Relaxed structures: P63/mmc ZrNi3(10-10) on P6/mmm LaCu2(10-10)

3 cells of ZrNi3(10-10) on 4 of LaCu2(10-10), with [0001] along [1-210]; the film is strained by +0.5% and −2.2% in the plane and +0.8% along its normal. The learned potential PET-MAD placed the film on the substrate, for up to three pairs of terminations. DFT then relaxed up to 6 Å on each side of the interface, with the rest of the substrate held and the rest of the film rigid, and the same atoms of each slab alone.

The interface (32 Cu, 16 La, 54 Ni and 18 Zr atoms), relaxed in r2SCAN+rVV10:
120
Lattice="0 4.2833 0 -15.3921 0 0 0 0 40.32" pbc="T T F"
La -15.388 4.275 6.881
La -11.54 4.275 6.881
La -7.692 4.275 6.881
La -3.844 4.275 6.881
Cu -13.463 2.136 7.801
Cu -9.615 2.136 7.801
Cu -5.767 2.136 7.801
Cu -1.919 2.136 7.801
Cu -13.463 4.28 9.084
Cu -9.614 4.28 9.084
Cu -5.766 4.28 9.084
Cu -1.919 4.28 9.084
La -11.549 2.135 10.363
La -7.701 2.135 10.363
La -3.853 2.135 10.363
La -0.005 2.135 10.363
Cu -13.468 0 11.562
Cu -9.62 0 11.562
Cu -5.772 0 11.562
Cu -1.924 0 11.562
Cu -13.468 2.142 12.798
Cu -9.62 2.142 12.798
Cu -5.772 2.142 12.798
Cu -1.924 2.142 12.798
La -11.544 0 14.034
La -7.696 0 14.034
La -3.848 0 14.034
La 0 0 14.034
Cu -5.98 2.145 15.237
Cu -1.701 2.144 15.237
Cu -13.55 2.145 15.316
Cu -9.53 2.145 15.316
Cu -5.887 0.004 16.5
Cu -1.786 0.004 16.501
Cu -13.563 0.004 16.582
Cu -9.505 0.004 16.582
La -3.833 2.147 17.231
La -11.531 2.149 17.758
La -7.566 2.149 17.973
La -0.102 2.149 17.975
Cu -5.151 0.008 18.873
Cu -2.507 0.007 18.877
Cu -13.47 0.009 19.034
Cu -9.583 0.009 19.034
Cu -5.057 2.15 19.943
Cu -2.617 2.15 19.947
Cu -13.609 2.151 20.127
Cu -9.438 2.151 20.126
Zr -11.517 0.01 21.226
Ni -3.821 0.009 21.18
Zr -6.446 0.009 21.285
Zr -1.196 0.009 21.284
Ni -14.041 0.01 21.405
Ni -8.992 0.01 21.403
Ni -15.22 2.151 22.107
Ni -7.812 2.152 22.104
Ni -4.992 2.152 22.232
Ni -2.639 2.151 22.235
Ni -12.829 2.152 22.275
Ni -10.202 2.152 22.278
Ni -15.276 0.01 23.523
Ni -7.754 0.01 23.523
Ni -5.011 0.01 23.489
Ni -2.624 0.01 23.49
Ni -12.847 0.01 23.56
Ni -10.182 0.011 23.561
Ni -14.089 2.152 24.31
Ni -8.939 2.152 24.31
Ni -3.818 2.152 24.335
Zr -11.515 2.152 24.45
Zr -6.392 2.152 24.363
Zr -1.244 2.152 24.367
Zr -14.083 0.011 25.9
Zr -8.945 0.011 25.9
Zr -3.818 0.011 25.898
Ni -11.514 0.011 26.049
Ni -6.382 0.011 26.023
Ni -1.253 0.011 26.024
Ni -12.723 2.15 26.736
Ni -7.592 2.15 26.736
Ni -2.462 2.15 26.736
Ni -10.305 2.155 26.736
Ni -5.174 2.155 26.736
Ni -0.043 2.155 26.736
Ni -12.722 0.008 28.153
Ni -10.306 0.014 28.152
Ni -7.591 0.008 28.153
Ni -5.175 0.014 28.152
Ni -2.461 0.008 28.153
Ni -0.044 0.014 28.152
Ni -11.514 2.153 28.864
Ni -6.383 2.153 28.864
Ni -1.252 2.153 28.864
Zr -14.079 2.152 28.958
Zr -8.948 2.152 28.958
Zr -3.817 2.152 28.958
Zr -11.513 0.012 30.525
Zr -6.383 0.012 30.525
Zr -1.252 0.012 30.525
Ni -14.079 0.011 30.566
Ni -8.948 0.011 30.566
Ni -3.817 0.011 30.566
Ni -15.313 2.154 31.275
Ni -12.844 2.153 31.274
Ni -10.182 2.154 31.275
Ni -7.713 2.153 31.274
Ni -5.051 2.154 31.275
Ni -2.582 2.153 31.274
Ni -15.263 0.011 32.747
Ni -12.891 0.012 32.747
Ni -10.133 0.011 32.747
Ni -7.76 0.012 32.747
Ni -5.002 0.011 32.747
Ni -2.629 0.012 32.747
Ni -14.077 2.154 33.299
Ni -8.947 2.154 33.299
Ni -3.816 2.154 33.299
Zr -11.512 2.153 33.496
Zr -6.382 2.153 33.496
Zr -1.251 2.153 33.496

The strained slab of P63/mmc ZrNi3(10-10) alone (54 Ni and 18 Zr atoms), relaxed in r2SCAN+rVV10:
72
Lattice="0 4.2833 0 -15.3921 0 0 0 0 25.6" pbc="T T F"
Zr -11.508 0.012 6.736
Zr -6.377 0.013 6.736
Zr -1.247 0.013 6.736
Ni -14.073 0.012 6.951
Ni -8.943 0.013 6.951
Ni -3.812 0.013 6.951
Ni -15.259 2.154 7.487
Ni -12.888 2.154 7.487
Ni -10.128 2.154 7.487
Ni -7.757 2.154 7.487
Ni -4.997 2.154 7.487
Ni -2.627 2.154 7.487
Ni -15.305 0.013 8.965
Ni -12.842 0.013 8.965
Ni -10.174 0.013 8.965
Ni -7.712 0.013 8.965
Ni -5.044 0.013 8.965
Ni -2.581 0.013 8.965
Ni -14.074 2.154 9.66
Zr -11.508 2.154 9.716
Ni -8.943 2.154 9.66
Zr -6.378 2.154 9.716
Ni -3.812 2.154 9.66
Zr -1.247 2.154 9.716
Zr -14.074 0.012 11.274
Zr -8.943 0.012 11.274
Zr -3.812 0.012 11.274
Ni -11.508 0.012 11.383
Ni -6.378 0.012 11.383
Ni -1.247 0.012 11.383
Ni -12.718 2.151 12.092
Ni -10.3 2.156 12.093
Ni -7.587 2.151 12.092
Ni -5.169 2.156 12.093
Ni -2.456 2.151 12.092
Ni -0.038 2.156 12.093
Ni -12.717 0.01 13.509
Ni -10.3 0.015 13.508
Ni -7.586 0.01 13.509
Ni -5.17 0.015 13.508
Ni -2.455 0.01 13.509
Ni -0.039 0.015 13.508
Ni -11.508 2.155 14.22
Ni -6.377 2.155 14.22
Ni -1.247 2.155 14.22
Zr -14.073 2.154 14.314
Zr -8.943 2.154 14.314
Zr -3.812 2.154 14.314
Ni -14.073 0.013 15.922
Zr -11.508 0.014 15.882
Ni -8.943 0.013 15.922
Zr -6.377 0.014 15.882
Ni -3.812 0.013 15.922
Zr -1.247 0.014 15.882
Ni -15.307 2.156 16.632
Ni -12.838 2.155 16.63
Ni -10.177 2.156 16.632
Ni -7.708 2.155 16.63
Ni -5.046 2.156 16.632
Ni -2.577 2.155 16.63
Ni -15.258 0.012 18.103
Ni -12.885 0.013 18.103
Ni -10.127 0.012 18.103
Ni -7.755 0.013 18.103
Ni -4.996 0.012 18.103
Ni -2.624 0.013 18.103
Ni -14.072 2.155 18.655
Ni -8.941 2.155 18.655
Ni -3.811 2.155 18.655
Zr -11.507 2.155 18.852
Zr -6.376 2.155 18.852
Zr -1.245 2.155 18.852

The interface (32 Cu, 16 La, 54 Ni and 18 Zr atoms), relaxed in r2SCAN+rVV10:
120
Lattice="0 4.2833 0 -15.3921 0 0 0 0 40.32" pbc="T T F"
Cu -13.473 4.272 6.657
Cu -9.625 4.272 6.657
Cu -5.777 4.272 6.657
Cu -1.929 4.272 6.657
La -11.547 2.132 7.795
La -7.699 2.132 7.795
La -3.851 2.132 7.795
La -0.003 2.132 7.795
Cu -13.465 4.283 9.035
Cu -9.617 4.283 9.035
Cu -5.769 4.283 9.035
Cu -1.921 4.283 9.035
Cu -13.467 2.142 10.223
Cu -9.619 2.142 10.223
Cu -5.771 2.142 10.223
Cu -1.923 2.142 10.223
La -11.544 0 11.465
La -7.696 0 11.465
La -3.848 0 11.465
La 0 0 11.465
Cu -13.468 2.142 12.702
Cu -9.62 2.142 12.702
Cu -5.772 2.142 12.702
Cu -1.924 2.142 12.702
Cu -13.468 0 13.938
Cu -9.62 0 13.938
Cu -5.772 0 13.938
Cu -1.924 0 13.938
La -3.849 2.146 15.146
La -15.364 2.145 15.15
La -11.545 2.144 15.194
La -7.727 2.145 15.15
Cu -5.912 0.008 16.359
Cu -1.788 0.008 16.36
Cu -13.508 0.007 16.45
Cu -9.584 0.007 16.45
Cu -5.842 2.151 17.591
Cu -1.861 2.151 17.591
Cu -9.538 2.15 17.683
Cu -13.555 2.15 17.683
La -3.852 0.016 18.574
La -11.547 0.014 18.989
La -7.578 0.01 19.067
La -0.125 0.011 19.067
Cu -5.219 2.16 19.972
Cu -2.487 2.16 19.972
Cu -13.498 2.158 20.123
Cu -9.598 2.157 20.124
Ni -5.133 0.021 21.34
Ni -2.578 0.021 21.339
Ni -12.903 0.02 21.453
Ni -10.2 0.019 21.454
Ni -15.29 0.023 21.582
Ni -7.814 0.024 21.581
Ni -3.855 2.163 22.03
Zr -11.551 2.162 22.246
Ni -14.118 2.164 22.344
Ni -8.985 2.164 22.346
Zr -6.45 2.164 22.304
Zr -1.261 2.164 22.305
Zr -3.855 0.022 23.668
Zr -14.105 0.022 23.843
Zr -8.998 0.022 23.844
Ni -11.552 0.022 23.934
Ni -6.409 0.022 23.953
Ni -1.301 0.022 23.954
Ni -12.742 2.164 24.645
Ni -10.361 2.164 24.645
Ni -5.198 2.164 24.615
Ni -2.513 2.164 24.615
Ni -7.611 2.164 24.653
Ni -0.099 2.164 24.653
Ni -5.192 0.022 26.034
Ni -2.519 0.022 26.035
Ni -12.754 0.022 26.069
Ni -10.349 0.022 26.069
Ni -7.616 0.023 26.071
Ni -0.095 0.023 26.071
Ni -11.552 2.163 26.775
Ni -6.421 2.163 26.775
Ni -1.29 2.163 26.775
Zr -14.117 2.165 26.892
Zr -8.986 2.165 26.892
Zr -3.855 2.165 26.892
Zr -11.551 0.022 28.397
Zr -6.421 0.022 28.397
Zr -1.29 0.022 28.397
Ni -14.117 0.023 28.512
Ni -8.986 0.023 28.512
Ni -3.856 0.023 28.512
Ni -15.328 2.165 29.221
Ni -12.907 2.164 29.221
Ni -10.197 2.165 29.221
Ni -7.776 2.164 29.221
Ni -5.066 2.165 29.221
Ni -2.645 2.164 29.221
Ni -15.319 0.022 30.637
Ni -12.915 0.021 30.636
Ni -10.188 0.022 30.637
Ni -7.785 0.021 30.636
Ni -5.057 0.022 30.637
Ni -2.654 0.021 30.636
Ni -14.117 2.163 31.335
Ni -8.986 2.163 31.335
Ni -3.856 2.163 31.335
Zr -11.551 2.164 31.495
Zr -6.421 2.164 31.495
Zr -1.29 2.164 31.495
Zr -14.115 0.02 32.97
Zr -8.985 0.02 32.97
Zr -3.854 0.02 32.97
Ni -11.549 0.022 33.075
Ni -6.419 0.022 33.075
Ni -1.288 0.022 33.075
Ni -12.766 2.16 33.704
Ni -10.334 2.162 33.703
Ni -7.635 2.16 33.704
Ni -5.203 2.162 33.703
Ni -2.505 2.16 33.704
Ni -0.073 2.162 33.703

The strained slab of P63/mmc ZrNi3(10-10) alone (54 Ni and 18 Zr atoms), relaxed in r2SCAN+rVV10:
72
Lattice="0 4.2833 0 -15.3921 0 0 0 0 25.6" pbc="T T F"
Ni -15.343 0.027 6.689
Ni -12.89 0.027 6.689
Ni -10.212 0.027 6.689
Ni -7.76 0.027 6.689
Ni -5.082 0.027 6.689
Ni -2.629 0.027 6.689
Ni -14.117 2.168 7.218
Ni -8.986 2.168 7.218
Ni -3.855 2.168 7.218
Zr -11.551 2.168 7.5
Zr -6.421 2.168 7.5
Zr -1.29 2.168 7.5
Zr -14.117 0.027 8.9
Zr -8.986 0.027 8.9
Zr -3.855 0.027 8.9
Ni -11.551 0.027 9.094
Ni -6.421 0.027 9.094
Ni -1.29 0.027 9.094
Ni -12.757 2.169 9.814
Ni -10.346 2.169 9.814
Ni -7.627 2.169 9.814
Ni -5.215 2.169 9.814
Ni -2.496 2.169 9.814
Ni -0.084 2.169 9.814
Ni -12.761 0.027 11.209
Ni -10.342 0.027 11.209
Ni -7.63 0.027 11.209
Ni -5.212 0.027 11.209
Ni -2.499 0.027 11.209
Ni -0.081 0.027 11.209
Ni -11.552 2.168 11.931
Ni -6.421 2.168 11.931
Ni -1.29 2.168 11.931
Zr -14.117 2.17 12.048
Zr -8.986 2.17 12.048
Zr -3.855 2.17 12.048
Zr -11.551 0.027 13.553
Zr -6.421 0.027 13.553
Zr -1.29 0.027 13.553
Ni -14.117 0.028 13.668
Ni -8.986 0.028 13.668
Ni -3.856 0.028 13.668
Ni -15.328 2.169 14.378
Ni -12.907 2.168 14.377
Ni -10.197 2.169 14.378
Ni -7.776 2.168 14.377
Ni -5.066 2.169 14.378
Ni -2.645 2.168 14.377
Ni -15.319 0.026 15.793
Ni -12.915 0.026 15.792
Ni -10.188 0.026 15.793
Ni -7.785 0.026 15.792
Ni -5.057 0.026 15.793
Ni -2.654 0.026 15.792
Ni -14.117 2.168 16.491
Ni -8.986 2.168 16.491
Ni -3.856 2.168 16.491
Zr -11.551 2.168 16.651
Zr -6.421 2.168 16.651
Zr -1.29 2.168 16.651
Zr -14.115 0.025 18.127
Zr -8.985 0.025 18.127
Zr -3.854 0.025 18.127
Ni -11.549 0.027 18.231
Ni -6.419 0.027 18.231
Ni -1.288 0.027 18.231
Ni -12.766 2.165 18.86
Ni -10.334 2.166 18.86
Ni -7.635 2.165 18.86
Ni -5.203 2.166 18.86
Ni -2.505 2.165 18.86
Ni -0.073 2.166 18.86

The interface (32 Cu, 16 La, 54 Ni and 18 Zr atoms), relaxed in r2SCAN+rVV10:
120
Lattice="0 4.2833 0 -15.3921 0 0 0 0 40.32" pbc="T T F"
La -15.388 4.275 6.893
La -11.54 4.275 6.893
La -7.692 4.275 6.893
La -3.844 4.275 6.893
Cu -13.463 2.136 7.813
Cu -9.615 2.136 7.813
Cu -5.767 2.136 7.813
Cu -1.919 2.136 7.813
Cu -13.463 4.28 9.096
Cu -9.614 4.28 9.096
Cu -5.766 4.28 9.096
Cu -1.919 4.28 9.096
La -11.549 2.135 10.375
La -7.701 2.135 10.375
La -3.853 2.135 10.375
La -0.005 2.135 10.375
Cu -13.468 0 11.574
Cu -9.62 0 11.574
Cu -5.772 0 11.574
Cu -1.924 0 11.574
Cu -13.468 2.142 12.811
Cu -9.62 2.142 12.811
Cu -5.772 2.142 12.811
Cu -1.924 2.142 12.811
La -11.544 0 14.047
La -7.696 0 14.047
La -3.848 0 14.047
La 0 0 14.047
Cu -9.714 2.14 15.245
Cu -5.673 2.141 15.245
Cu -13.47 2.14 15.329
Cu -1.918 2.14 15.328
Cu -9.678 4.282 16.507
Cu -5.707 4.282 16.506
Cu -13.461 4.28 16.584
Cu -1.924 4.281 16.584
La -7.691 2.144 17.425
La -11.436 2.134 17.862
La -3.945 2.135 17.86
La -15.387 2.138 17.97
Cu -13.241 4.274 19.001
Cu -9.58 4.271 18.993
Cu -5.8 4.273 18.993
Cu -2.14 4.274 19.001
Cu -8.912 2.127 19.923
Cu -6.466 2.129 19.923
Cu -13.234 2.132 20.055
Cu -2.148 2.132 20.055
Ni -11.662 4.271 20.986
Ni -3.717 4.271 20.987
Ni -14.087 4.271 21.204
Ni -1.291 4.271 21.203
Ni -8.938 4.269 21.254
Ni -6.44 4.27 21.254
Zr -15.385 2.129 22.03
Ni -7.689 2.127 22.022
Zr -10.354 2.128 22.066
Zr -5.023 2.128 22.066
Ni -12.831 2.126 22.245
Ni -2.547 2.127 22.245
Zr -12.812 4.269 23.575
Zr -7.688 4.269 23.566
Zr -2.564 4.269 23.575
Ni -15.384 4.27 23.702
Ni -10.248 4.269 23.728
Ni -5.129 4.269 23.728
Ni -14.193 2.127 24.431
Ni -11.448 2.127 24.434
Ni -9.052 2.127 24.406
Ni -6.324 2.127 24.406
Ni -3.929 2.127 24.434
Ni -1.184 2.127 24.431
Ni -14.181 4.269 25.838
Ni -11.457 4.269 25.848
Ni -9.043 4.269 25.841
Ni -6.334 4.269 25.841
Ni -3.92 4.269 25.848
Ni -1.196 4.269 25.838
Ni -15.384 2.126 26.556
Ni -10.254 2.126 26.556
Ni -5.123 2.126 26.556
Zr -12.819 2.128 26.673
Zr -7.688 2.128 26.673
Zr -2.557 2.128 26.673
Zr -15.384 4.269 28.178
Zr -10.253 4.269 28.178
Zr -5.123 4.269 28.178
Ni -12.819 4.269 28.293
Ni -7.688 4.269 28.293
Ni -2.558 4.269 28.293
Ni -14.03 2.127 29.002
Ni -11.609 2.127 29.002
Ni -8.899 2.127 29.002
Ni -6.478 2.127 29.002
Ni -3.768 2.127 29.002
Ni -1.347 2.127 29.002
Ni -14.021 4.268 30.418
Ni -11.617 4.268 30.417
Ni -8.89 4.268 30.418
Ni -6.487 4.268 30.417
Ni -3.759 4.268 30.418
Ni -1.356 4.268 30.417
Ni -12.819 2.126 31.116
Ni -7.688 2.126 31.116
Ni -2.558 2.126 31.116
Zr -15.384 2.127 31.276
Zr -10.253 2.127 31.276
Zr -5.122 2.127 31.276
Zr -12.817 4.266 32.751
Zr -7.686 4.266 32.751
Zr -2.556 4.266 32.751
Ni -15.382 4.268 32.856
Ni -10.251 4.268 32.856
Ni -5.121 4.268 32.856
Ni -14.167 2.125 33.484
Ni -11.468 2.123 33.485
Ni -9.036 2.125 33.484
Ni -6.337 2.123 33.485
Ni -3.905 2.125 33.484
Ni -1.207 2.123 33.485
